Relaxed structures from a DFT study of CHOH adsorbed on Al/Ir-terminated IrAl(110)

They can include metastable forms and reference structures, such as a clean host or a free molecule. Learned potentials proposed many of the starting structures, and made any amorphous part.

A slab (Al32CH2Ir32O), relaxed in rev-vdW-DF2 with the first 32 atoms held:
68
Lattice="10.4141 0 0 -3.4714 9.8185 0 0 0 22.5" pbc="T T F"
Ir 0.868 1.227 6
Al 3.471 1.227 6
Ir 6.075 1.227 6
Al 8.678 1.227 6
Al 0 3.682 6
Ir 2.603 3.682 6
Al 5.207 3.682 6
Ir 7.81 3.682 6
Ir -0.868 6.136 6
Al 1.736 6.136 6
Ir 4.339 6.136 6
Al 6.943 6.136 6
Al -1.736 8.591 6
Ir 0.868 8.591 6
Al 3.471 8.591 6
Ir 6.075 8.591 6
Al 0 0 8.126
Ir 2.603 0 8.126
Al 5.207 0 8.126
Ir 7.81 0 8.126
Ir -0.868 2.455 8.126
Al 1.736 2.455 8.126
Ir 4.339 2.455 8.126
Al 6.943 2.455 8.126
Al -1.736 4.909 8.126
Ir 0.868 4.909 8.126
Al 3.471 4.909 8.126
Ir 6.075 4.909 8.126
Ir -2.603 7.364 8.126
Al 0 7.364 8.126
Ir 2.603 7.364 8.126
Al 5.207 7.364 8.126
Ir 0.866 1.224 10.199
Ir 6.026 1.263 10.222
Ir 2.652 3.649 10.222
Ir 7.81 3.686 10.199
Ir -0.866 6.136 10.193
Ir 4.342 6.138 10.199
Ir 0.864 8.589 10.199
Ir 6.073 8.594 10.194
Al 3.458 1.21 10.315
Al 8.668 1.227 10.27
Al 0.008 3.683 10.27
Al 5.22 3.701 10.303
Al 1.738 6.128 10.27
Al 6.948 6.145 10.269
Al -1.741 8.584 10.266
Al 3.469 8.6 10.271
Ir 7.803 0.009 12.27
Ir 9.539 2.456 12.274
Ir 0.877 4.906 12.27
Ir 6.103 4.95 12.289
Ir -2.6 7.369 12.279
Ir 2.606 7.358 12.274
Ir -0.9 9.772 12.306
Al 1.698 2.441 12.457
Ir 4.334 2.449 12.484
Al 6.962 2.467 12.475
Al -1.713 4.923 12.532
Al 3.475 4.932 12.476
Al 0 7.345 12.547
Al 5.211 7.391 12.532
Al 1.734 9.779 12.457
Al 6.924 9.813 12.547
C 4.291 2.373 14.422
H 3.204 0.831 14.59
H 4.804 3.094 15.079
O 3.672 1.49 15.185

A slab (Al32CH2Ir32O), relaxed in rev-vdW-DF2 with the first 32 atoms held:
68
Lattice="10.4141 0 0 -3.4714 9.8185 0 0 0 22.5" pbc="T T F"
Ir 0.868 1.227 6
Al 3.471 1.227 6
Ir 6.075 1.227 6
Al 8.678 1.227 6
Al 0 3.682 6
Ir 2.603 3.682 6
Al 5.207 3.682 6
Ir 7.81 3.682 6
Ir -0.868 6.136 6
Al 1.736 6.136 6
Ir 4.339 6.136 6
Al 6.943 6.136 6
Al -1.736 8.591 6
Ir 0.868 8.591 6
Al 3.471 8.591 6
Ir 6.075 8.591 6
Al 0 0 8.126
Ir 2.603 0 8.126
Al 5.207 0 8.126
Ir 7.81 0 8.126
Ir -0.868 2.455 8.126
Al 1.736 2.455 8.126
Ir 4.339 2.455 8.126
Al 6.943 2.455 8.126
Al -1.736 4.909 8.126
Ir 0.868 4.909 8.126
Al 3.471 4.909 8.126
Ir 6.075 4.909 8.126
Ir -2.603 7.364 8.126
Al 0 7.364 8.126
Ir 2.603 7.364 8.126
Al 5.207 7.364 8.126
Ir 0.858 1.244 10.224
Ir 6.084 1.221 10.195
Ir 2.584 3.687 10.222
Al 5.208 3.686 10.243
Ir 7.819 3.661 10.203
Ir -0.843 6.133 10.205
Ir 4.331 6.14 10.201
Al -1.737 8.589 10.246
Ir 0.876 8.585 10.197
Ir 6.07 8.597 10.201
Al 3.479 1.222 10.285
Al 8.679 1.223 10.267
Al -0.006 3.68 10.306
Al 1.74 6.136 10.272
Al 6.94 6.139 10.279
Al 3.471 8.591 10.278
Ir 7.821 0.03 12.28
Ir 4.403 2.486 12.258
Ir 6.026 4.894 12.27
Ir 2.583 7.346 12.282
Ir -2.603 7.412 12.27
Ir -0.879 9.758 12.265
Ir -0.855 2.547 12.421
Ir 0.773 4.846 12.413
Al 8.566 4.985 12.436
Al -0.008 0.041 12.511
Al 5.194 0.01 12.487
Al 3.421 4.902 12.529
Al 5.21 7.362 12.494
Al 1.899 2.359 12.591
Al 6.978 2.474 12.571
Al -0.004 7.325 12.563
C 0.231 3.526 13.934
O 1.418 2.743 14.445
H -0.292 3.886 14.828
H 1.106 1.972 14.967

A slab (Al32CH2Ir32O), relaxed in rev-vdW-DF2 with the first 32 atoms held:
68
Lattice="10.4141 0 0 -3.4714 9.8185 0 0 0 22.5" pbc="T T F"
Ir 0.868 1.227 6
Al 3.471 1.227 6
Ir 6.075 1.227 6
Al 8.678 1.227 6
Al 0 3.682 6
Ir 2.603 3.682 6
Al 5.207 3.682 6
Ir 7.81 3.682 6
Ir -0.868 6.136 6
Al 1.736 6.136 6
Ir 4.339 6.136 6
Al 6.943 6.136 6
Al -1.736 8.591 6
Ir 0.868 8.591 6
Al 3.471 8.591 6
Ir 6.075 8.591 6
Al 0 0 8.126
Ir 2.603 0 8.126
Al 5.207 0 8.126
Ir 7.81 0 8.126
Ir -0.868 2.455 8.126
Al 1.736 2.455 8.126
Ir 4.339 2.455 8.126
Al 6.943 2.455 8.126
Al -1.736 4.909 8.126
Ir 0.868 4.909 8.126
Al 3.471 4.909 8.126
Ir 6.075 4.909 8.126
Ir -2.603 7.364 8.126
Al 0 7.364 8.126
Ir 2.603 7.364 8.126
Al 5.207 7.364 8.126
Ir 0.877 1.221 10.2
Ir 6.078 1.229 10.196
Ir 2.603 3.682 10.202
Ir 7.808 3.683 10.194
Ir -0.869 6.133 10.196
Ir 4.284 6.176 10.231
Ir 0.913 8.559 10.217
Ir 6.075 8.591 10.202
Al 3.471 1.221 10.278
Al 8.686 1.233 10.269
Al -0.002 3.673 10.269
Al 5.205 3.693 10.272
Al 1.727 6.122 10.297
Al 6.932 6.135 10.272
Al -1.73 8.593 10.278
Al 3.482 8.604 10.297
Ir 7.837 0.026 12.284
Ir -0.862 2.45 12.279
Ir 4.343 2.463 12.28
Ir 0.852 4.875 12.284
Ir 6.069 4.913 12.274
Ir 7.804 7.357 12.28
Ir -0.839 9.798 12.291
Al 5.222 0.048 12.425
Al -0.041 7.334 12.425
Al 0.032 0.006 12.54
Al 1.741 2.423 12.54
Al 6.953 2.479 12.538
Al 3.475 4.885 12.487
Al 8.659 4.892 12.538
Al 5.231 7.368 12.488
Ir 2.605 7.363 12.574
C 2.425 7.487 14.495
H 0.87 8.594 14.71
H 3.13 6.984 15.177
O 1.546 8.112 15.261
